Relaxed structures from a DFT study of interstitial Cu at the Lomer edge dislocation in Si (Fd-3m)

They can include metastable forms and reference structures, such as a clean host or a free molecule. Learned potentials proposed many of the starting structures, and made any amorphous part.

The defect in the dipole's cell (CuSi560, net moment 1 μB), relaxed in r2SCAN:
561
Lattice="19.118 -19.3038 -1.9265 19.1181 19.3038 1.9234 0 0 15.3992" pbc="T T T"
Si 19.204 -17.245 -0.001
Si 21.22 -15.863 -0.001
Si 17.395 -15.837 -0.001
Si 15.894 -11.68 0
Si 19.63 -11.737 -0.001
Si 23.472 -11.73 -0.001
Si 12.127 -11.555 0
Si 25.453 -10.366 -0.002
Si 10.195 -10.291 0.001
Si 14.05 -10.292 0
Si 17.784 -10.318 0
Si 21.554 -10.343 -0.001
Si 8.277 -6.471 0.001
Si 12.117 -6.47 0
Si 15.827 -6.308 0
Si 19.529 -6.193 -0.001
Si 23.391 -6.168 -0.002
Si 27.339 -6.036 0.004
Si 31.285 -6.037 -0.001
Si 10.197 -5.236 0.001
Si 6.495 -5.021 0
Si 13.9 -5.02 0
Si 17.578 -4.812 -0.001
Si 21.391 -4.802 -0.002
Si 25.279 -4.738 -0.004
Si 33.348 -4.74 -0.005
Si 29.307 -4.584 -0.02
Si 9.008 -1.241 0
Si 11.389 -1.241 0.001
Si 5.417 -0.762 0.001
Si 14.979 -0.761 -0.001
Si 1.548 -0.706 0
Si 18.845 -0.705 -0.001
Si 22.709 -0.665 -0.003
Si 35.915 -0.662 -0.004
Si 26.651 -0.514 -0.022
Si 31.977 -0.536 -0.009
Si 18.859 -18.588 1.925
Si 17.582 -14.482 1.925
Si 21.398 -14.493 1.924
Si 19.534 -13.104 1.924
Si 23.4 -13.132 1.924
Si 15.826 -12.992 1.925
Si 10.196 -9.01 1.926
Si 14.051 -9.008 1.925
Si 17.784 -8.982 1.925
Si 21.552 -8.954 1.924
Si 25.45 -8.933 1.924
Si 29.318 -8.926 1.924
Si 8.265 -7.745 1.926
Si 12.128 -7.745 1.925
Si 15.895 -7.62 1.925
Si 19.628 -7.56 1.924
Si 23.471 -7.569 1.923
Si 27.38 -7.486 1.924
Si 10.197 -3.99 1.926
Si 6.589 -3.72 1.926
Si 13.807 -3.719 1.925
Si 17.385 -3.457 1.924
Si 21.196 -3.435 1.924
Si 25.106 -3.349 1.924
Si 33.508 -3.348 1.921
Si 29.44 -3.136 1.912
Si 8.51 -2.474 1.925
Si 11.885 -2.475 1.926
Si 4.994 -2.095 1.926
Si 15.401 -2.094 1.925
Si 19.19 -2.048 1.924
Si 23.028 -2.015 1.924
Si 35.595 -2.016 1.922
Si 26.938 -1.854 1.912
Si 31.636 -1.888 1.921
Si 7.944 1.899 1.925
Si 12.449 1.899 1.925
Si 3.943 2.025 1.926
Si 16.443 2.028 1.924
Si 20.292 2.063 1.923
Si 24.066 2.131 1.909
Si 34.527 2.106 1.922
Si 27.614 2.482 1.924
Si 30.995 2.474 1.929
Si 10.197 3.114 1.925
Si 6.049 3.346 1.925
Si 14.342 3.348 1.925
Si 18.283 3.444 1.924
Si 22.089 3.483 1.919
Si 25.691 3.726 1.925
Si 32.92 3.719 1.927
Si 29.308 3.992 1.927
Si 8.261 7.486 1.925
Si 12.133 7.486 1.924
Si 16.039 7.571 1.923
Si 19.875 7.57 1.924
Si 23.612 7.626 1.924
Si 27.38 7.749 1.924
Si 10.198 8.93 1.924
Si 14.062 8.932 1.921
Si 17.954 8.962 1.924
Si 21.723 8.988 1.924
Si 25.457 9.012 1.924
Si 23.685 12.996 1.924
Si 16.119 13.137 1.923
Si 19.982 13.111 1.924
Si 18.12 14.5 1.924
Si 21.934 14.49 1.924
Si 21.22 -15.863 3.849
Si 19.63 -11.737 3.849
Si 23.472 -11.73 3.849
Si 25.452 -10.367 3.849
Si 17.784 -10.318 3.85
Si 21.554 -10.344 3.849
Si 15.828 -6.308 3.85
Si 19.532 -6.193 3.849
Si 23.396 -6.169 3.849
Si 31.339 -6.074 3.848
Si 27.355 -6.044 3.849
Si 17.58 -4.812 3.849
Si 21.394 -4.802 3.849
Si 25.287 -4.738 3.849
Si 33.371 -4.74 3.849
Si 29.373 -4.642 3.849
Si 14.974 -0.761 3.85
Si 18.835 -0.705 3.85
Si 22.679 -0.67 3.85
Si 35.918 -0.663 3.848
Si 26.549 -0.478 3.849
Si 31.984 -0.537 3.849
Si 16.777 0.678 3.85
Si 20.635 0.724 3.85
Si 24.427 0.827 3.849
Si 34.113 0.775 3.848
Si 28.101 1.24 3.849
Si 30.494 1.229 3.85
Si 18.107 4.812 3.85
Si 25.603 5.028 3.849
Si 33.016 5.024 3.849
Si 29.311 5.242 3.849
Si 12.157 6.04 3.85
Si 16.108 6.172 3.85
Si 23.674 6.315 3.849
Si 27.389 6.474 3.849
Si 31.233 6.474 3.849
Si 21.727 10.323 3.849
Si 25.459 10.295 3.849
Si 14.069 10.364 3.846
Si 17.96 10.35 3.849
Si 16.044 11.735 3.848
Si 19.884 11.744 3.849
Si 23.617 11.684 3.849
Si 12.146 11.809 3.841
Si 22.128 15.846 3.85
Si 18.311 15.869 3.849
Si 20.322 17.255 3.849
Si 19.204 -17.245 3.85
Si 17.395 -15.837 3.85
Si 15.894 -11.679 3.85
Si 12.126 -11.555 3.851
Si 10.194 -10.291 3.851
Si 14.05 -10.292 3.85
Si 8.278 -6.471 3.851
Si 12.118 -6.47 3.85
Si 10.198 -5.236 3.85
Si 6.497 -5.021 3.851
Si 13.901 -5.02 3.85
Cu 28.323 -2.296 3.854
Si 9.007 -1.242 3.85
Si 11.388 -1.241 3.851
Si 5.418 -0.762 3.851
Si 1.55 -0.706 3.851
Si 7.551 0.548 3.851
Si 12.842 0.55 3.85
Si 3.611 0.672 3.851
Si 10.196 4.576 3.85
Si 6.174 4.744 3.85
Si 14.217 4.745 3.85
Si 21.914 4.83 3.85
Si 8.236 6.039 3.85
Si 19.966 6.207 3.85
Si 18.858 -18.588 5.776
Si 17.582 -14.482 5.775
Si 21.398 -14.492 5.774
Si 19.534 -13.104 5.774
Si 23.4 -13.132 5.774
Si 15.825 -12.994 5.774
Si 10.196 -9.01 5.776
Si 14.051 -9.008 5.775
Si 17.784 -8.982 5.775
Si 21.552 -8.953 5.774
Si 25.45 -8.933 5.774
Si 29.317 -8.925 5.774
Si 8.265 -7.745 5.776
Si 12.128 -7.745 5.775
Si 15.895 -7.62 5.775
Si 19.628 -7.56 5.774
Si 23.471 -7.569 5.775
Si 27.38 -7.487 5.774
Si 10.197 -3.99 5.776
Si 6.589 -3.72 5.776
Si 13.807 -3.719 5.775
Si 17.384 -3.457 5.774
Si 21.196 -3.435 5.775
Si 25.105 -3.349 5.774
Si 33.509 -3.349 5.777
Si 29.444 -3.139 5.786
Si 8.51 -2.474 5.775
Si 11.885 -2.475 5.776
Si 4.995 -2.095 5.776
Si 15.401 -2.094 5.774
Si 19.19 -2.048 5.775
Si 23.028 -2.015 5.775
Si 35.596 -2.016 5.775
Si 26.934 -1.852 5.786
Si 31.638 -1.888 5.778
Si 7.944 1.899 5.776
Si 12.449 1.899 5.776
Si 3.943 2.025 5.776
Si 16.443 2.028 5.776
Si 20.292 2.063 5.777
Si 24.067 2.131 5.791
Si 34.527 2.106 5.775
Si 27.614 2.482 5.774
Si 30.995 2.474 5.77
Si 10.197 3.115 5.776
Si 6.049 3.347 5.775
Si 14.341 3.348 5.776
Si 18.282 3.444 5.777
Si 22.09 3.483 5.782
Si 25.691 3.726 5.774
Si 32.92 3.719 5.771
Si 29.308 3.992 5.771
Si 8.261 7.486 5.775
Si 12.133 7.485 5.776
Si 16.038 7.572 5.776
Si 19.875 7.571 5.776
Si 23.612 7.627 5.775
Si 27.38 7.749 5.775
Si 10.198 8.928 5.775
Si 14.06 8.935 5.775
Si 17.954 8.962 5.776
Si 21.723 8.988 5.775
Si 25.456 9.012 5.775
Si 23.688 12.995 5.774
Si 16.133 13.132 5.775
Si 19.988 13.11 5.775
Si 18.128 14.5 5.775
Si 21.938 14.49 5.775
Si 19.204 -17.245 7.7
Si 21.221 -15.863 7.699
Si 17.395 -15.838 7.7
Si 15.893 -11.68 7.699
Si 19.63 -11.737 7.699
Si 23.472 -11.73 7.699
Si 12.126 -11.556 7.7
Si 25.453 -10.366 7.7
Si 10.195 -10.291 7.7
Si 14.05 -10.293 7.699
Si 17.783 -10.319 7.699
Si 21.554 -10.343 7.699
Si 8.277 -6.47 7.701
Si 12.117 -6.47 7.7
Si 15.827 -6.308 7.7
Si 19.529 -6.194 7.7
Si 23.391 -6.168 7.7
Si 27.339 -6.036 7.694
Si 31.285 -6.037 7.699
Si 10.197 -5.236 7.701
Si 6.495 -5.02 7.701
Si 13.9 -5.02 7.7
Si 17.578 -4.813 7.699
Si 21.391 -4.803 7.7
Si 25.279 -4.738 7.702
Si 33.348 -4.739 7.703
Si 29.308 -4.584 7.718
Si 9.008 -1.241 7.7
Si 11.389 -1.241 7.701
Si 5.417 -0.762 7.701
Si 14.979 -0.761 7.7
Si 1.548 -0.706 7.702
Si 18.845 -0.705 7.701
Si 22.709 -0.665 7.702
Si 35.915 -0.662 7.701
Si 26.65 -0.514 7.721
Si 31.978 -0.536 7.707
Si 7.551 0.548 7.701
Si 12.845 0.549 7.7
Si 3.611 0.672 7.701
Si 16.783 0.677 7.7
Si 20.65 0.721 7.701
Si 24.503 0.786 7.703
Si 34.109 0.773 7.701
Si 30.507 1.243 7.698
Si 28.125 1.254 7.698
Si 10.196 4.576 7.701
Si 6.174 4.744 7.7
Si 14.217 4.745 7.701
Si 18.106 4.813 7.701
Si 21.913 4.831 7.707
Si 25.604 5.026 7.7
Si 33.014 5.022 7.697
Si 29.31 5.238 7.698
Si 8.236 6.039 7.701
Si 12.157 6.04 7.701
Si 16.108 6.173 7.702
Si 19.965 6.208 7.704
Si 23.675 6.314 7.7
Si 27.39 6.473 7.699
Si 31.232 6.472 7.698
Si 21.727 10.323 7.7
Si 25.459 10.296 7.7
Si 14.069 10.364 7.705
Si 17.96 10.351 7.702
Si 16.044 11.736 7.703
Si 19.884 11.744 7.701
Si 23.617 11.684 7.7
Si 12.145 11.809 7.709
Si 22.128 15.846 7.7
Si 18.312 15.869 7.701
Si 20.322 17.255 7.7
Si 18.855 -18.589 9.625
Si 17.583 -14.481 9.624
Si 21.399 -14.492 9.624
Si 19.535 -13.104 9.624
Si 23.4 -13.132 9.624
Si 15.826 -12.992 9.625
Si 10.196 -9.011 9.626
Si 14.051 -9.009 9.625
Si 17.783 -8.983 9.625
Si 21.552 -8.953 9.624
Si 25.45 -8.929 9.623
Si 29.314 -8.921 9.623
Si 8.265 -7.745 9.626
Si 12.127 -7.745 9.625
Si 15.894 -7.621 9.625
Si 19.627 -7.561 9.625
Si 23.47 -7.567 9.625
Si 27.378 -7.478 9.624
Si 10.198 -3.99 9.625
Si 6.588 -3.719 9.626
Si 13.809 -3.719 9.625
Si 17.39 -3.456 9.624
Si 21.212 -3.432 9.624
Si 25.156 -3.336 9.623
Si 33.47 -3.338 9.626
Si 29.312 -3.097 9.627
Si 8.509 -2.474 9.625
Si 11.886 -2.475 9.626
Si 4.992 -2.095 9.626
Si 15.405 -2.094 9.624
Si 19.199 -2.049 9.625
Si 23.053 -2.018 9.624
Si 35.576 -2.017 9.624
Si 27.054 -1.893 9.624
Si 31.574 -1.892 9.625
Si 7.944 1.899 9.626
Si 12.45 1.899 9.626
Si 3.943 2.025 9.626
Si 16.446 2.028 9.625
Si 20.298 2.061 9.625
Si 24.087 2.112 9.63
Si 34.527 2.106 9.625
Si 27.619 2.481 9.626
Si 31.001 2.478 9.624
Si 10.197 3.114 9.626
Si 6.049 3.346 9.625
Si 14.344 3.348 9.626
Si 18.287 3.443 9.626
Si 22.104 3.471 9.628
Si 25.695 3.724 9.624
Si 32.923 3.723 9.623
Si 29.311 3.993 9.624
Si 8.261 7.487 9.626
Si 12.132 7.486 9.626
Si 16.038 7.572 9.628
Si 19.874 7.573 9.627
Si 23.613 7.626 9.625
Si 27.381 7.748 9.624
Si 10.198 8.93 9.627
Si 14.062 8.933 9.63
Si 17.953 8.963 9.628
Si 21.724 8.988 9.625
Si 25.457 9.012 9.625
Si 23.686 12.996 9.625
Si 16.119 13.137 9.628
Si 19.982 13.111 9.626
Si 18.12 14.5 9.626
Si 21.934 14.491 9.625
Si 19.204 -17.245 11.549
Si 21.221 -15.863 11.548
Si 17.395 -15.838 11.548
Si 19.63 -11.737 11.549
Si 23.472 -11.729 11.548
Si 25.453 -10.365 11.548
Si 17.783 -10.319 11.55
Si 21.553 -10.344 11.549
Si 12.118 -6.47 11.55
Si 15.828 -6.307 11.549
Si 19.531 -6.193 11.549
Si 23.396 -6.163 11.548
Si 27.35 -6.029 11.549
Si 31.278 -6.032 11.549
Si 13.9 -5.02 11.55
Si 17.58 -4.812 11.549
Si 21.395 -4.802 11.549
Si 25.288 -4.734 11.548
Si 33.341 -4.737 11.549
Si 29.314 -4.569 11.549
Si 9.008 -1.241 11.55
Si 14.98 -0.761 11.549
Si 18.847 -0.706 11.549
Si 22.714 -0.666 11.549
Si 35.909 -0.663 11.548
Si 26.654 -0.54 11.549
Si 31.965 -0.54 11.549
Si 12.845 0.549 11.55
Si 16.785 0.676 11.55
Si 20.653 0.718 11.549
Si 24.517 0.774 11.549
Si 34.102 0.77 11.548
Si 28.119 1.244 11.549
Si 30.501 1.244 11.549
Si 21.917 4.827 11.55
Si 25.605 5.026 11.549
Si 33.016 5.024 11.548
Si 29.312 5.239 11.549
Si 23.677 6.313 11.549
Si 27.39 6.473 11.549
Si 31.233 6.473 11.548
Si 21.726 10.324 11.55
Si 25.459 10.296 11.549
Si 23.616 11.684 11.549
Si 22.123 15.847 11.55
Si 20.315 17.254 11.55
Si 15.893 -11.681 11.551
Si 12.126 -11.557 11.551
Si 10.195 -10.291 11.55
Si 14.05 -10.293 11.55
Si 8.277 -6.47 11.55
Si 10.197 -5.236 11.55
Si 6.494 -5.02 11.55
Si 11.389 -1.241 11.55
Si 5.416 -0.762 11.551
Si 1.546 -0.706 11.551
Si 7.55 0.548 11.55
Si 3.609 0.672 11.551
Si 10.197 4.576 11.55
Si 6.174 4.745 11.55
Si 14.217 4.746 11.551
Si 18.108 4.812 11.55
Si 8.236 6.04 11.55
Si 12.157 6.04 11.551
Si 16.11 6.171 11.552
Si 19.968 6.205 11.55
Si 14.06 10.372 11.551
Si 17.956 10.353 11.551
Si 16.039 11.738 11.552
Si 19.882 11.745 11.55
Si 12.135 11.823 11.553
Si 18.298 15.871 11.551
Si 18.858 -18.589 13.473
Si 17.582 -14.482 13.473
Si 21.398 -14.492 13.473
Si 19.534 -13.104 13.474
Si 23.4 -13.132 13.473
Si 15.825 -12.994 13.476
Si 10.196 -9.01 13.475
Si 14.051 -9.008 13.474
Si 17.783 -8.982 13.474
Si 21.552 -8.953 13.473
Si 25.45 -8.929 13.474
Si 29.314 -8.921 13.474
Si 8.264 -7.745 13.475
Si 12.127 -7.745 13.475
Si 15.895 -7.621 13.474
Si 19.628 -7.56 13.473
Si 23.47 -7.567 13.472
Si 27.378 -7.478 13.473
Si 10.198 -3.99 13.475
Si 6.588 -3.719 13.475
Si 13.809 -3.719 13.474
Si 17.39 -3.456 13.474
Si 21.212 -3.432 13.473
Si 25.156 -3.336 13.474
Si 33.47 -3.338 13.472
Si 29.312 -3.097 13.471
Si 8.509 -2.474 13.475
Si 11.886 -2.475 13.475
Si 4.992 -2.095 13.476
Si 15.405 -2.094 13.474
Si 19.199 -2.049 13.474
Si 23.053 -2.017 13.473
Si 35.576 -2.017 13.472
Si 27.054 -1.894 13.473
Si 31.574 -1.892 13.473
Si 7.944 1.899 13.475
Si 12.45 1.899 13.475
Si 3.943 2.025 13.475
Si 16.446 2.028 13.474
Si 20.299 2.061 13.473
Si 24.087 2.112 13.47
Si 34.527 2.106 13.47
Si 27.619 2.481 13.471
Si 31.001 2.478 13.474
Si 10.198 3.114 13.475
Si 6.049 3.346 13.475
Si 14.344 3.348 13.475
Si 18.287 3.442 13.474
Si 22.104 3.471 13.472
Si 25.695 3.724 13.474
Si 32.923 3.723 13.474
Si 29.311 3.992 13.474
Si 8.261 7.488 13.475
Si 12.131 7.488 13.475
Si 16.036 7.574 13.475
Si 19.874 7.572 13.473
Si 23.612 7.626 13.474
Si 27.381 7.748 13.474
Si 10.197 8.932 13.475
Si 14.059 8.936 13.475
Si 17.952 8.963 13.474
Si 21.723 8.988 13.474
Si 25.457 9.012 13.474
Si 23.685 12.997 13.474
Si 16.114 13.141 13.475
Si 19.98 13.112 13.475
Si 18.116 14.501 13.475
Si 21.932 14.491 13.474
Si 7.551 0.548 15.4
Si 12.845 0.549 15.399
Si 3.611 0.672 15.4
Si 16.783 0.677 15.398
Si 20.65 0.721 15.398
Si 24.503 0.785 15.396
Si 34.109 0.773 15.395
Si 30.507 1.243 15.4
Si 28.125 1.254 15.4
Si 10.197 4.576 15.399
Si 6.174 4.745 15.4
Si 14.217 4.745 15.399
Si 18.107 4.812 15.398
Si 21.913 4.831 15.393
Si 25.605 5.026 15.398
Si 33.014 5.022 15.4
Si 29.31 5.237 15.4
Si 8.236 6.04 15.399
Si 12.157 6.04 15.399
Si 16.109 6.172 15.398
Si 19.965 6.208 15.396
Si 23.676 6.313 15.398
Si 27.39 6.473 15.399
Si 31.232 6.472 15.399
Si 21.726 10.323 15.398
Si 25.459 10.296 15.399
Si 14.061 10.372 15.399
Si 17.957 10.352 15.399
Si 16.04 11.737 15.398
Si 19.881 11.744 15.399
Si 23.616 11.684 15.398
Si 12.135 11.823 15.398
Si 22.123 15.847 15.399
Si 18.298 15.871 15.399
Si 20.315 17.254 15.399
